Relaxed structures: Pbcn Mo2C(101) on P-62m CaAgP(0001)

2 cells of Mo2C(101) on 2 of CaAgP(0001), with [10-1] along [2-1-10]; the film is strained by +0.3% and −0.4% in the plane and +0.1% along its normal. The learned potential PET-MAD placed the film on the substrate, for up to three pairs of terminations. DFT then relaxed up to 6 Å on each side of the interface, with the rest of the substrate held and the rest of the film rigid, and the same atoms of each slab alone.

The strained slab of Pbcn Mo2C(101) alone (28 C and 56 Mo atoms), relaxed in r2SCAN+rVV10:
84
Lattice="-3.502 6.0656 0 -10.506 -6.0656 0 0 0 25.6" pbc="T T F"
C -10.429 -1.292 6.959
C -5.176 1.741 6.958
C -9.889 -5.101 7.187
Mo -10.807 -3.282 7.236
C -4.636 -2.068 7.187
Mo -5.554 -0.249 7.236
Mo -12.359 -0.751 7.539
Mo -7.106 2.281 7.539
Mo -9.761 0.502 7.637
Mo -4.508 3.535 7.637
Mo -8.467 -4.267 8.596
Mo -3.214 -1.234 8.596
Mo -5.948 -2.738 8.657
Mo -0.695 0.295 8.657
C -7.959 -2.276 8.829
C -2.707 0.757 8.829
C -8.398 1.506 8.876
C -3.145 4.539 8.876
Mo -9.96 -1.788 9.046
Mo -4.707 1.245 9.046
Mo -7.356 -0.306 9.117
Mo -2.104 2.726 9.117
Mo -12.435 -0.626 10.343
Mo -9.778 0.93 10.34
Mo -7.182 2.407 10.344
Mo -4.526 3.963 10.34
C -8.323 -4.676 10.611
C -11.374 -2.421 10.587
C -3.07 -1.643 10.611
C -6.121 0.612 10.587
Mo -10.379 -4.222 10.904
Mo -7.781 -2.672 10.943
Mo -5.126 -1.19 10.904
Mo -2.528 0.361 10.943
Mo -10.12 -1.524 12.063
Mo -7.501 0.023 12.095
Mo -4.867 1.509 12.063
Mo -2.248 3.056 12.094
C -6.473 -1.776 12.38
C -9.56 0.484 12.381
C -1.22 1.257 12.38
C -4.307 3.517 12.381
Mo -8.934 2.492 12.641
Mo -3.68 5.525 12.641
Mo -11.578 1.005 12.672
Mo -6.325 4.038 12.672
Mo -10.521 -3.923 13.847
Mo -7.875 -2.433 13.818
Mo -5.268 -0.89 13.847
Mo -2.622 0.599 13.818
C -9.897 -1.91 14.093
C -12.97 0.344 14.11
C -4.644 1.123 14.093
C -7.717 3.376 14.11
Mo -11.954 -1.463 14.41
Mo -9.319 0.075 14.434
Mo -6.701 1.57 14.41
Mo -4.066 3.107 14.434
Mo -11.693 1.207 15.574
Mo -9.024 2.803 15.649
Mo -6.44 4.24 15.574
Mo -3.771 5.835 15.649
C -7.594 -2.822 15.838
C -2.341 0.211 15.838
C -8.069 0.942 15.925
C -2.816 3.975 15.925
Mo -9.656 -2.361 16.122
Mo -4.403 0.672 16.122
Mo -6.941 -0.802 16.19
Mo -1.688 2.231 16.19
Mo -11.982 -1.149 17.225
Mo -9.585 0.257 17.232
Mo -6.729 1.884 17.225
Mo -4.332 3.29 17.232
Mo -10.056 -4.794 17.702
Mo -4.803 -1.761 17.702
Mo -7.488 -3.267 17.797
C -11.103 -2.974 17.777
Mo -2.235 -0.235 17.797
C -5.85 0.059 17.777
C -11.519 0.83 17.809
C -6.266 3.863 17.809
Mo -9.565 -1.978 18.612
Mo -4.312 1.055 18.612
